Relaxed structures from a DFT study of Ta on Mo's site beside a vacancy of Se in free-standing monolayer 2H-MoSe2

They can include metastable forms and reference structures, such as a clean host or a free molecule. Learned potentials proposed many of the starting structures, and made any amorphous part.

A slab (Mo35Se71Ta, charge +2, net moment 3 μB), relaxed in r2SCAN+rVV10:
107
Lattice="19.822 0 0 -9.911 17.1663 0 0 0 19" pbc="T T F"
Se 0 1.938 7.803
Se 3.323 1.933 7.818
Se 16.498 1.933 7.819
Se -1.679 4.773 7.813
Se 1.678 4.774 7.812
Se -8.233 16.174 7.777
Se 8.232 16.174 7.777
Se 6.614 1.918 7.877
Se 9.911 1.915 7.891
Se 13.207 1.918 7.878
Se 4.963 4.778 7.884
Se 8.262 4.774 7.898
Se 11.559 4.774 7.898
Se 14.858 4.778 7.885
Se -3.312 7.629 7.881
Se -0.001 7.623 7.873
Se 3.311 7.629 7.881
Se 6.609 7.632 7.897
Se 9.911 7.631 7.901
Se 13.212 7.631 7.897
Se -4.955 10.486 7.89
Se -1.653 10.487 7.885
Se 1.652 10.487 7.884
Se 4.954 10.486 7.89
Se 8.258 10.484 7.895
Se 11.563 10.484 7.895
Se -6.604 13.336 7.876
Se -3.303 13.348 7.882
Se 0 13.35 7.883
Se 3.302 13.348 7.882
Se 6.603 13.336 7.876
Se 9.91 13.339 7.872
Se -4.944 16.215 7.862
Se -1.648 16.215 7.883
Se 1.647 16.215 7.883
Se 4.943 16.215 7.862
Mo -1.653 2.88 9.44
Mo 1.652 2.881 9.439
Ta 9.91 17.144 9.402
Mo 3.29 0.03 9.483
Mo 6.604 0.01 9.533
Mo 9.911 0.005 9.547
Mo 13.217 0.009 9.534
Mo 16.532 0.031 9.483
Mo 4.948 2.861 9.53
Mo 14.873 2.862 9.531
Mo -3.29 5.715 9.535
Mo 0 5.668 9.492
Mo 3.289 5.715 9.534
Mo -1.656 8.571 9.537
Mo 1.655 8.571 9.537
Mo -6.604 11.442 9.55
Mo -3.304 11.442 9.547
Mo 0 11.441 9.544
Mo 3.303 11.442 9.547
Mo 6.603 11.442 9.55
Mo 9.91 11.449 9.549
Mo -8.26 14.307 9.519
Mo -4.961 14.312 9.532
Mo -1.654 14.305 9.542
Mo 1.653 14.305 9.543
Mo 4.96 14.312 9.532
Mo 8.259 14.307 9.52
Mo 8.255 2.862 9.552
Mo 11.566 2.862 9.552
Mo 6.605 5.725 9.555
Mo 9.911 5.726 9.562
Mo 13.215 5.725 9.556
Mo -4.952 8.58 9.553
Mo 4.952 8.58 9.553
Mo 8.258 8.583 9.561
Mo 11.563 8.583 9.561
Se 3.228 1.916 11.146
Se 16.593 1.916 11.147
Se 6.589 1.908 11.201
Se 9.91 1.907 11.212
Se 13.231 1.907 11.202
Se -1.618 4.701 11.162
Se 1.617 4.702 11.162
Se 4.941 4.762 11.198
Se 8.255 4.766 11.217
Se 11.566 4.766 11.218
Se 14.88 4.763 11.198
Se -3.293 7.614 11.204
Se 0 7.581 11.173
Se 3.292 7.614 11.204
Se 6.601 7.63 11.218
Se 9.91 7.632 11.223
Se 13.22 7.63 11.219
Se -4.952 10.492 11.212
Se -1.649 10.479 11.202
Se 1.648 10.479 11.202
Se 4.95 10.492 11.212
Se 8.258 10.498 11.214
Se 11.563 10.498 11.214
Se -6.616 13.368 11.193
Se -3.312 13.359 11.2
Se -0.001 13.351 11.203
Se 3.311 13.359 11.2
Se 6.615 13.368 11.194
Se 9.91 13.373 11.189
Se -4.985 16.238 11.171
Se -1.66 16.216 11.199
Se 1.659 16.216 11.2
Se 4.984 16.238 11.172
Se -8.282 16.27 11.157
Se 8.281 16.27 11.158

A slab (Mo35Se71Ta, charge +2, net moment 1 μB), relaxed in r2SCAN+rVV10:
107
Lattice="19.822 0 0 -9.911 17.1663 0 0 0 19" pbc="T T F"
Se 3.368 1.942 7.825
Se 16.454 1.942 7.825
Se -1.709 4.811 7.838
Se 1.708 4.811 7.838
Se -8.19 16.123 7.753
Se 8.19 16.124 7.753
Se 6.636 1.921 7.892
Se 9.911 1.912 7.909
Se 13.185 1.922 7.892
Se 4.978 4.787 7.912
Se 8.266 4.78 7.917
Se 11.556 4.78 7.917
Se 14.843 4.788 7.913
Se -3.318 7.644 7.905
Se 0 7.614 7.908
Se 3.317 7.644 7.905
Se 6.616 7.636 7.921
Se 9.911 7.628 7.923
Se 13.205 7.636 7.921
Se -4.951 10.478 7.911
Se -1.653 10.484 7.91
Se 1.653 10.483 7.91
Se 4.951 10.479 7.912
Se 8.254 10.476 7.913
Se 11.568 10.476 7.913
Se -6.588 13.311 7.886
Se -3.295 13.343 7.9
Se 0 13.343 7.905
Se 3.295 13.343 7.9
Se 6.588 13.311 7.886
Se 9.911 13.313 7.892
Se -4.933 16.21 7.881
Se -1.645 16.212 7.898
Se 1.645 16.212 7.898
Se 4.933 16.21 7.882
Se 0 1.915 8.139
Ta 9.911 16.946 9.384
Mo 3.291 0.039 9.487
Mo 6.613 0.012 9.548
Mo 13.209 0.013 9.549
Mo 16.531 0.04 9.486
Mo 1.764 2.941 9.473
Mo 4.973 2.858 9.549
Mo 14.848 2.858 9.549
Mo 18.058 2.942 9.472
Mo 0 5.655 9.527
Mo -8.239 14.291 9.524
Mo -4.958 14.298 9.546
Mo 4.959 14.298 9.547
Mo 8.239 14.292 9.524
Mo 9.911 -0.001 9.563
Mo 8.266 2.868 9.571
Mo 11.555 2.868 9.571
Mo -3.307 5.74 9.566
Mo 3.307 5.74 9.566
Mo 6.616 5.731 9.58
Mo 9.911 5.725 9.584
Mo 13.205 5.732 9.579
Mo -1.658 8.571 9.566
Mo 1.658 8.571 9.566
Mo 4.957 8.581 9.579
Mo 8.264 8.585 9.584
Mo 11.557 8.584 9.584
Mo 14.865 8.581 9.579
Mo -6.598 11.433 9.57
Mo -3.305 11.441 9.569
Mo 0 11.436 9.567
Mo 3.305 11.441 9.569
Mo 6.598 11.433 9.57
Mo 9.911 11.43 9.566
Mo -1.65 14.306 9.561
Mo 1.65 14.306 9.561
Se 3.277 1.917 11.177
Se 6.612 1.907 11.22
Se 9.911 1.902 11.23
Se 13.21 1.908 11.22
Se 16.545 1.917 11.177
Se -1.652 4.736 11.202
Se 1.652 4.736 11.202
Se 4.96 4.765 11.217
Se 8.26 4.768 11.241
Se 11.561 4.768 11.241
Se 14.861 4.765 11.217
Se -3.303 7.631 11.236
Se 0 7.578 11.199
Se 3.302 7.631 11.236
Se 6.61 7.634 11.244
Se 9.911 7.629 11.247
Se 13.211 7.634 11.244
Se -4.95 10.491 11.237
Se -1.651 10.482 11.226
Se 1.651 10.481 11.226
Se 4.95 10.491 11.237
Se 8.257 10.496 11.237
Se 11.565 10.496 11.236
Se 0 13.349 11.222
Se -6.609 13.355 11.211
Se -3.308 13.36 11.218
Se 3.308 13.36 11.219
Se 6.61 13.356 11.211
Se 9.911 13.364 11.187
Se -8.261 16.239 11.175
Se -4.984 16.237 11.174
Se -1.66 16.216 11.218
Se 1.659 16.216 11.218
Se 4.984 16.237 11.174
Se 8.262 16.241 11.175

A slab (Mo35Se71Ta, charge +2, net moment 5 μB), relaxed in r2SCAN+rVV10:
107
Lattice="19.822 0 0 -9.911 17.1663 0 0 0 19" pbc="T T F"
Se 3.394 1.888 7.77
Se 16.429 1.889 7.771
Se -1.667 4.841 7.803
Se 1.666 4.842 7.802
Se -8.216 16.164 7.804
Se 8.215 16.163 7.803
Se 6.642 1.91 7.877
Se 9.912 1.907 7.888
Se 13.181 1.911 7.878
Se -0.001 1.958 7.896
Se 4.977 4.782 7.87
Se 8.269 4.775 7.895
Se 11.553 4.775 7.896
Se 14.845 4.782 7.872
Se 6.616 7.639 7.9
Se 9.911 7.633 7.902
Se 13.206 7.639 7.901
Se -3.319 7.651 7.882
Se 0 7.669 7.869
Se 3.319 7.652 7.88
Se -4.956 10.49 7.897
Se -1.655 10.498 7.898
Se 1.655 10.498 7.898
Se 4.956 10.49 7.896
Se 8.259 10.486 7.907
Se 11.563 10.486 7.907
Se -6.6 13.327 7.892
Se -3.295 13.341 7.895
Se 0 13.347 7.895
Se 3.295 13.342 7.895
Se 6.6 13.327 7.892
Se 9.911 13.334 7.888
Se -4.915 16.19 7.869
Se -1.638 16.205 7.889
Se 1.64 16.205 7.89
Se 4.916 16.191 7.87
Mo 1.795 2.885 9.379
Mo 18.027 2.884 9.383
Ta 9.908 17.124 9.417
Mo 3.331 0.013 9.488
Mo 6.618 0.005 9.537
Mo 13.204 0.005 9.538
Mo 16.493 0.015 9.489
Mo 4.954 2.85 9.513
Mo 14.869 2.85 9.515
Mo -3.304 5.723 9.516
Mo 0 5.741 9.496
Mo 3.305 5.724 9.515
Mo 6.611 5.724 9.549
Mo -1.655 8.581 9.545
Mo 1.655 8.58 9.544
Mo -8.257 14.303 9.535
Mo -4.953 14.299 9.545
Mo 4.953 14.299 9.545
Mo 8.257 14.302 9.535
Mo 9.911 0.003 9.553
Mo 8.27 2.863 9.551
Mo 11.551 2.863 9.552
Mo 9.911 5.729 9.561
Mo 13.211 5.724 9.55
Mo -4.957 8.588 9.558
Mo 4.957 8.588 9.557
Mo 8.265 8.582 9.566
Mo 11.557 8.582 9.567
Mo -6.6 11.436 9.562
Mo -3.308 11.441 9.561
Mo 0 11.445 9.559
Mo 3.308 11.441 9.561
Mo 6.6 11.436 9.562
Mo 9.911 11.447 9.562
Mo -1.647 14.302 9.556
Mo 1.647 14.302 9.556
Se -1.628 4.705 11.128
Se 1.629 4.705 11.126
Se 3.267 1.902 11.157
Se 6.6 1.913 11.192
Se 9.911 1.907 11.218
Se 13.222 1.913 11.194
Se 16.555 1.902 11.16
Se 4.945 4.758 11.181
Se 8.257 4.769 11.215
Se 11.564 4.769 11.216
Se 14.877 4.758 11.182
Se -3.3 7.612 11.201
Se 0 7.616 11.191
Se 3.301 7.611 11.2
Se 6.606 7.626 11.217
Se 9.911 7.628 11.23
Se 13.216 7.626 11.218
Se -4.952 10.486 11.227
Se -1.652 10.483 11.215
Se 1.653 10.482 11.214
Se 4.952 10.486 11.227
Se 8.258 10.492 11.223
Se 11.564 10.492 11.224
Se 0 13.35 11.221
Se -6.611 13.358 11.205
Se -3.304 13.353 11.215
Se 3.304 13.353 11.215
Se 6.611 13.358 11.205
Se 9.911 13.366 11.203
Se -4.958 16.222 11.179
Se -1.654 16.216 11.21
Se 1.654 16.216 11.21
Se 4.959 16.223 11.18
Se -8.259 16.268 11.158
Se 8.259 16.267 11.16

A slab (Mo35Se71Ta, charge +2, net moment 1 μB), relaxed in r2SCAN+rVV10:
107
Lattice="19.822 0 0 -9.911 17.1663 0 0 0 19" pbc="T T F"
Se 0.001 1.937 7.806
Se 3.321 1.936 7.824
Se 16.501 1.935 7.822
Se -1.68 4.775 7.819
Se 1.681 4.773 7.823
Se -8.227 16.173 7.771
Se 8.228 16.175 7.775
Se 6.616 1.92 7.882
Se 9.91 1.912 7.896
Se 13.204 1.92 7.881
Se 4.963 4.775 7.891
Se 8.26 4.776 7.903
Se 11.561 4.776 7.902
Se 14.859 4.775 7.888
Se -3.309 7.63 7.887
Se 0 7.621 7.877
Se 3.308 7.629 7.887
Se 6.611 7.633 7.903
Se 9.911 7.628 7.906
Se 13.21 7.632 7.902
Se -4.953 10.482 7.895
Se -1.655 10.487 7.89
Se 1.654 10.488 7.891
Se 4.954 10.482 7.894
Se 8.255 10.484 7.899
Se 11.566 10.485 7.899
Se -6.606 13.337 7.882
Se -3.3 13.349 7.887
Se 0 13.346 7.888
Se 3.299 13.348 7.886
Se 6.605 13.337 7.88
Se 9.912 13.334 7.875
Se -4.944 16.214 7.869
Se -1.65 16.215 7.887
Se 1.648 16.216 7.886
Se 4.942 16.211 7.864
Mo -1.65 2.881 9.444
Mo 1.651 2.878 9.448
Ta 9.917 17.135 9.394
Mo 3.287 0.035 9.488
Mo 6.603 0.012 9.538
Mo 13.22 0.01 9.536
Mo 16.527 0.032 9.484
Mo 4.947 2.857 9.536
Mo 14.875 2.859 9.533
Mo -3.294 5.715 9.54
Mo -0.001 5.668 9.498
Mo 3.294 5.718 9.542
Mo -1.65 8.571 9.543
Mo 1.652 8.571 9.543
Mo -0.001 11.438 9.549
Mo -4.959 14.307 9.537
Mo -1.65 14.306 9.547
Mo 1.65 14.307 9.546
Mo 4.959 14.309 9.535
Mo 8.266 14.312 9.521
Mo 11.556 14.313 9.522
Mo 9.91 0 9.55
Mo 8.259 2.865 9.556
Mo 11.563 2.865 9.555
Mo 6.605 5.726 9.561
Mo 9.91 5.722 9.566
Mo 13.219 5.725 9.56
Mo -4.953 8.577 9.558
Mo 4.95 8.577 9.559
Mo 8.263 8.584 9.566
Mo 11.56 8.584 9.565
Mo -6.6 11.441 9.555
Mo -3.307 11.444 9.552
Mo 3.308 11.443 9.552
Mo 6.6 11.442 9.554
Mo 9.91 11.443 9.553
Se 16.596 1.917 11.15
Se 3.227 1.917 11.154
Se 6.593 1.909 11.206
Se 9.911 1.904 11.215
Se 13.23 1.908 11.203
Se -1.62 4.703 11.167
Se 1.619 4.703 11.166
Se 4.943 4.759 11.204
Se 8.254 4.767 11.223
Se 11.568 4.767 11.221
Se 14.88 4.758 11.203
Se -3.291 7.615 11.209
Se 0 7.579 11.18
Se 3.29 7.616 11.212
Se 6.604 7.631 11.223
Se 9.911 7.629 11.229
Se 13.218 7.63 11.223
Se -4.951 10.489 11.218
Se -1.652 10.48 11.207
Se 1.651 10.481 11.206
Se 4.951 10.489 11.218
Se 8.255 10.499 11.219
Se 11.566 10.499 11.219
Se 0 13.349 11.208
Se -6.62 13.37 11.196
Se -3.309 13.361 11.206
Se 3.309 13.36 11.204
Se 6.619 13.371 11.195
Se 9.911 13.369 11.192
Se -4.986 16.237 11.174
Se -1.662 16.217 11.205
Se 1.662 16.218 11.204
Se 4.984 16.235 11.174
Se -8.283 16.273 11.161
Se 8.282 16.275 11.155

A slab (Mo35Se71Ta, net moment 1 μB), relaxed in r2SCAN+rVV10:
107
Lattice="19.822 0 0 -9.911 17.1663 0 0 0 19" pbc="T T F"
Se 0 1.941 7.7
Se 3.303 1.934 7.889
Se 16.519 1.933 7.888
Se -1.668 4.757 7.874
Se 1.669 4.758 7.874
Se -3.31 7.627 7.949
Se 0 7.638 7.924
Se 3.31 7.628 7.95
Se -6.595 13.337 7.949
Se 6.595 13.336 7.949
Se -8.26 16.198 7.908
Se -4.944 16.218 7.941
Se 4.945 16.217 7.941
Se 8.261 16.197 7.908
Se 6.609 1.915 7.961
Se 9.911 1.914 7.978
Se 13.213 1.915 7.961
Se 4.964 4.775 7.951
Se 8.262 4.77 7.981
Se 11.56 4.77 7.981
Se 14.857 4.774 7.95
Se 6.611 7.628 7.978
Se 9.911 7.628 7.991
Se 13.211 7.628 7.978
Se -4.958 10.486 7.976
Se -1.654 10.494 7.956
Se 1.653 10.494 7.956
Se 4.958 10.486 7.975
Se 8.261 10.486 7.982
Se 11.561 10.486 7.982
Se -3.302 13.353 7.965
Se 0 13.356 7.964
Se 3.302 13.353 7.964
Se 9.911 13.354 7.977
Se -1.646 16.218 7.962
Se 1.646 16.218 7.962
Ta 0 0.175 9.513
Mo -1.561 2.822 9.469
Mo 1.56 2.824 9.469
Mo 0 5.686 9.534
Mo 3.291 0.037 9.556
Mo 6.605 0.004 9.612
Mo 9.911 0.002 9.627
Mo 13.217 0.003 9.612
Mo 16.531 0.036 9.556
Mo 4.929 2.867 9.595
Mo 8.251 2.862 9.633
Mo 11.571 2.861 9.633
Mo 14.893 2.867 9.594
Mo -3.289 5.703 9.587
Mo 3.289 5.703 9.587
Mo 6.601 5.719 9.631
Mo 9.911 5.72 9.644
Mo 13.221 5.719 9.63
Mo -4.949 8.573 9.627
Mo -1.65 8.573 9.599
Mo 1.65 8.574 9.599
Mo 4.949 8.573 9.627
Mo 8.254 8.583 9.644
Mo 11.568 8.583 9.644
Mo -3.3 11.444 9.622
Mo 0 11.442 9.615
Mo 3.3 11.444 9.622
Mo 6.61 11.45 9.632
Mo 9.911 11.448 9.638
Mo -6.611 11.45 9.632
Mo -8.219 14.295 9.61
Mo -4.965 14.313 9.612
Mo -1.653 14.311 9.62
Mo 1.653 14.311 9.62
Mo 4.965 14.313 9.612
Mo 8.22 14.295 9.61
Se 3.175 1.925 11.199
Se 16.646 1.925 11.199
Se -1.586 4.667 11.191
Se 1.586 4.668 11.192
Se 0 7.577 11.229
Se -4.988 16.244 11.246
Se 4.988 16.244 11.246
Se -8.29 16.292 11.216
Se 8.292 16.291 11.216
Se 6.57 1.91 11.271
Se 9.911 1.907 11.287
Se 13.252 1.909 11.27
Se 4.923 4.758 11.266
Se 8.249 4.764 11.295
Se 11.573 4.763 11.295
Se 14.898 4.757 11.265
Se -3.279 7.597 11.263
Se 3.279 7.598 11.263
Se 6.594 7.622 11.293
Se 9.911 7.628 11.3
Se 13.229 7.622 11.293
Se -4.947 10.486 11.281
Se -1.647 10.474 11.269
Se 1.646 10.475 11.269
Se 4.947 10.486 11.281
Se 8.256 10.496 11.297
Se 11.566 10.496 11.297
Se -6.596 13.365 11.289
Se -3.309 13.36 11.273
Se 0 13.351 11.274
Se 3.309 13.36 11.272
Se 6.596 13.365 11.289
Se 9.911 13.382 11.263
Se -1.66 16.218 11.278
Se 1.66 16.218 11.278

A slab (Mo35Se71Ta, net moment 3 μB), relaxed in r2SCAN+rVV10:
107
Lattice="19.822 0 0 -9.911 17.1663 0 0 0 19" pbc="T T F"
Se 3.36 1.913 7.796
Se 16.453 1.896 7.783
Se -0.01 1.954 7.83
Se -1.671 4.842 7.777
Se 1.672 4.788 7.824
Se -8.225 16.165 7.776
Se 8.241 16.188 7.818
Se 6.627 1.911 7.879
Se 9.906 1.909 7.892
Se 13.188 1.911 7.873
Se 4.965 4.777 7.886
Se 8.261 4.775 7.899
Se 11.552 4.774 7.897
Se 14.848 4.782 7.868
Se -3.315 7.649 7.882
Se 0.004 7.639 7.878
Se 3.311 7.638 7.885
Se 6.609 7.634 7.907
Se 9.906 7.634 7.908
Se 13.206 7.64 7.899
Se -4.957 10.492 7.899
Se -1.651 10.495 7.892
Se 1.655 10.492 7.897
Se 4.956 10.487 7.903
Se 8.257 10.489 7.91
Se 11.561 10.488 7.906
Se -6.605 13.338 7.891
Se -3.298 13.346 7.89
Se 0.002 13.347 7.893
Se 3.302 13.344 7.894
Se 6.611 13.339 7.892
Se 9.912 13.339 7.889
Se -4.936 16.205 7.87
Se -1.643 16.208 7.885
Se 1.645 16.208 7.887
Se 4.927 16.195 7.86
Mo 1.724 2.83 9.422
Mo 18.077 2.929 9.373
Ta -9.835 17.156 9.42
Mo 3.299 0.026 9.487
Mo 6.615 0.003 9.534
Mo 9.911 0 9.548
Mo 13.215 0.004 9.533
Mo 16.49 0.008 9.488
Mo 4.956 2.848 9.524
Mo 11.557 2.86 9.548
Mo 14.867 2.856 9.507
Mo -3.3 5.719 9.512
Mo -0.008 5.697 9.497
Mo 3.295 5.723 9.526
Mo 13.213 5.726 9.546
Mo -1.652 8.582 9.54
Mo 1.655 8.577 9.545
Mo -8.263 14.31 9.533
Mo -4.953 14.305 9.539
Mo -1.649 14.305 9.548
Mo 1.652 14.304 9.55
Mo 4.959 14.31 9.542
Mo 8.268 14.311 9.534
Mo 8.259 2.863 9.551
Mo 6.608 5.721 9.555
Mo 9.908 5.724 9.562
Mo -4.958 8.585 9.554
Mo 4.951 8.581 9.56
Mo 8.258 8.585 9.568
Mo 11.56 8.584 9.565
Mo -6.605 11.444 9.559
Mo -3.302 11.443 9.554
Mo 0.001 11.442 9.553
Mo 3.305 11.443 9.558
Mo 6.602 11.445 9.562
Mo 9.912 11.448 9.562
Se 16.581 1.911 11.132
Se -1.634 4.707 11.143
Se 1.626 4.68 11.135
Se 8.286 16.292 11.145
Se 3.257 1.899 11.167
Se 6.596 1.904 11.196
Se 9.91 1.905 11.208
Se 13.231 1.912 11.188
Se 4.937 4.755 11.187
Se 8.254 4.765 11.216
Se 11.567 4.766 11.209
Se 14.881 4.758 11.176
Se -3.296 7.61 11.193
Se -0.001 7.593 11.179
Se 3.291 7.61 11.207
Se 6.601 7.624 11.219
Se 9.909 7.629 11.224
Se 13.218 7.626 11.214
Se -4.951 10.49 11.215
Se -1.649 10.482 11.208
Se 1.65 10.481 11.209
Se 4.951 10.489 11.22
Se 8.257 10.498 11.222
Se 11.565 10.495 11.221
Se -6.612 13.368 11.199
Se -3.306 13.357 11.205
Se 0 13.351 11.208
Se 3.309 13.358 11.207
Se 6.618 13.371 11.203
Se 9.915 13.373 11.202
Se -4.974 16.232 11.169
Se -1.656 16.215 11.202
Se 1.659 16.217 11.2
Se 4.966 16.227 11.183
Se -8.256 16.268 11.187

A slab (Mo35Se71Ta, charge +1, net moment 2 μB), relaxed in r2SCAN+rVV10:
107
Lattice="19.822 0 0 -9.911 17.1663 0 0 0 19" pbc="T T F"
Se -0.001 1.948 7.769
Se 3.319 1.934 7.834
Se 16.503 1.934 7.834
Se -1.678 4.766 7.829
Se 1.678 4.767 7.829
Se -8.247 16.177 7.813
Se 8.248 16.177 7.815
Se 6.611 1.916 7.893
Se 9.911 1.916 7.907
Se 13.21 1.916 7.894
Se 4.963 4.779 7.895
Se 8.263 4.774 7.91
Se 11.559 4.773 7.911
Se 14.859 4.779 7.896
Se -3.312 7.629 7.892
Se 0 7.626 7.881
Se 3.312 7.629 7.892
Se 6.609 7.63 7.909
Se 9.911 7.632 7.919
Se 13.212 7.629 7.909
Se -4.957 10.487 7.908
Se -1.652 10.487 7.895
Se 1.651 10.487 7.895
Se 4.956 10.487 7.908
Se 8.261 10.485 7.91
Se 11.56 10.485 7.909
Se -6.598 13.334 7.883
Se -3.304 13.349 7.897
Se 3.304 13.349 7.897
Se 6.596 13.334 7.883
Se 9.91 13.348 7.899
Se 0 13.352 7.898
Se -4.948 16.219 7.878
Se -1.647 16.215 7.894
Se 1.646 16.215 7.894
Se 4.947 16.218 7.878
Ta 0.002 0.045 9.432
Mo -1.632 2.859 9.448
Mo 1.631 2.86 9.448
Mo 3.285 0.035 9.497
Mo 6.608 0.005 9.545
Mo 13.214 0.005 9.546
Mo 16.536 0.034 9.497
Mo 4.946 2.867 9.543
Mo 14.876 2.867 9.543
Mo -3.293 5.715 9.544
Mo 0 5.675 9.497
Mo 3.292 5.716 9.543
Mo -1.655 8.571 9.547
Mo 1.654 8.571 9.547
Mo -8.233 14.293 9.539
Mo -4.966 14.313 9.545
Mo 4.965 14.313 9.545
Mo 8.232 14.292 9.539
Mo 9.911 0.003 9.558
Mo 8.253 2.864 9.564
Mo 11.568 2.864 9.564
Mo 6.607 5.723 9.567
Mo 9.911 5.724 9.574
Mo 13.214 5.723 9.567
Mo -4.953 8.577 9.564
Mo 4.953 8.578 9.564
Mo 8.253 8.584 9.573
Mo 11.569 8.584 9.573
Mo -3.299 11.441 9.558
Mo 0 11.44 9.553
Mo 3.298 11.441 9.558
Mo 6.611 11.447 9.563
Mo 9.911 11.449 9.565
Mo 13.21 11.448 9.563
Mo -1.655 14.308 9.553
Mo 1.655 14.308 9.554
Se 3.225 1.919 11.154
Se 6.588 1.906 11.209
Se 9.911 1.908 11.219
Se 13.234 1.906 11.21
Se 16.597 1.919 11.155
Se -1.614 4.694 11.161
Se 1.613 4.694 11.161
Se 4.94 4.766 11.209
Se 8.255 4.766 11.228
Se 11.566 4.765 11.229
Se 14.881 4.765 11.209
Se -3.291 7.614 11.212
Se 0 7.581 11.181
Se 3.291 7.614 11.212
Se 6.599 7.627 11.23
Se 9.911 7.633 11.231
Se 13.222 7.627 11.23
Se -4.952 10.492 11.218
Se -1.647 10.478 11.211
Se 1.646 10.478 11.211
Se 4.951 10.492 11.218
Se 8.259 10.497 11.227
Se 11.562 10.497 11.227
Se -6.604 13.363 11.217
Se -3.312 13.359 11.208
Se 0 13.352 11.209
Se 3.311 13.359 11.208
Se 6.603 13.363 11.217
Se 9.911 13.376 11.198
Se -4.987 16.241 11.181
Se -1.658 16.216 11.212
Se 1.658 16.216 11.212
Se 4.986 16.241 11.182
Se -8.285 16.268 11.164
Se 8.286 16.269 11.163

A slab (Mo35Se71Ta, charge +1), relaxed in r2SCAN+rVV10:
107
Lattice="19.822 0 0 -9.911 17.1663 0 0 0 19" pbc="T T F"
Se -0.001 1.944 7.699
Se 3.305 1.933 7.895
Se 16.517 1.933 7.898
Se -1.667 4.758 7.885
Se 1.667 4.758 7.884
Se 0 7.638 7.931
Se -8.264 16.196 7.918
Se -4.943 16.218 7.943
Se 4.944 16.219 7.945
Se 8.263 16.197 7.919
Se 6.608 1.913 7.958
Se 9.912 1.916 7.978
Se 13.215 1.913 7.96
Se 4.963 4.777 7.953
Se 8.264 4.77 7.978
Se 11.559 4.77 7.979
Se 14.86 4.776 7.955
Se -3.311 7.627 7.954
Se 3.312 7.628 7.953
Se 6.61 7.627 7.978
Se 9.912 7.631 7.991
Se 13.213 7.626 7.979
Se -4.959 10.487 7.98
Se -1.651 10.491 7.959
Se 1.652 10.491 7.959
Se 4.96 10.488 7.98
Se 8.266 10.489 7.985
Se 11.557 10.488 7.985
Se -6.594 13.335 7.953
Se -3.304 13.35 7.965
Se 6.595 13.336 7.954
Se 0.001 13.356 7.967
Se 3.305 13.35 7.966
Se 9.911 13.364 7.978
Se -1.643 16.215 7.96
Se 1.645 16.215 7.961
Ta 0 0.194 9.519
Mo -1.558 2.82 9.48
Mo 1.558 2.82 9.478
Mo 0 5.69 9.545
Mo 3.289 0.033 9.561
Mo 6.613 0.003 9.612
Mo 9.911 0.002 9.627
Mo 13.21 0.003 9.614
Mo 16.533 0.033 9.563
Mo 4.937 2.869 9.6
Mo 8.248 2.862 9.633
Mo 11.574 2.862 9.634
Mo 14.885 2.869 9.603
Mo -3.29 5.705 9.595
Mo 3.291 5.705 9.593
Mo 6.605 5.717 9.632
Mo 9.911 5.72 9.644
Mo 13.218 5.717 9.634
Mo -4.95 8.573 9.631
Mo -1.651 8.572 9.606
Mo 1.652 8.572 9.606
Mo 4.95 8.574 9.631
Mo 8.252 8.584 9.645
Mo 11.571 8.584 9.645
Mo -3.295 11.442 9.626
Mo 0 11.442 9.619
Mo 3.296 11.442 9.626
Mo 6.618 11.45 9.636
Mo 13.205 11.45 9.636
Mo 9.911 11.463 9.643
Mo -8.218 14.292 9.617
Mo -4.964 14.314 9.615
Mo -1.657 14.311 9.622
Mo 1.657 14.311 9.622
Mo 4.965 14.314 9.616
Mo 8.219 14.292 9.618
Se 3.183 1.927 11.202
Se 16.639 1.928 11.205
Se -1.584 4.666 11.203
Se 1.585 4.666 11.202
Se 0.001 7.58 11.239
Se -4.983 16.245 11.248
Se 4.983 16.245 11.25
Se -8.292 16.293 11.22
Se 8.293 16.293 11.221
Se 6.574 1.907 11.275
Se 9.911 1.91 11.287
Se 13.247 1.907 11.278
Se 4.927 4.76 11.271
Se 8.252 4.762 11.297
Se 11.57 4.763 11.298
Se 14.896 4.761 11.273
Se -3.281 7.599 11.272
Se 3.282 7.598 11.27
Se 6.594 7.62 11.297
Se 9.911 7.63 11.301
Se 13.228 7.621 11.298
Se -4.948 10.488 11.285
Se -1.644 10.474 11.276
Se 1.644 10.474 11.276
Se 4.949 10.488 11.285
Se 8.26 10.495 11.301
Se 11.562 10.496 11.301
Se -6.593 13.363 11.295
Se -3.31 13.358 11.278
Se 0 13.353 11.276
Se 3.31 13.358 11.279
Se 6.594 13.363 11.296
Se 9.912 13.391 11.276
Se -1.657 16.217 11.282
Se 1.656 16.217 11.283
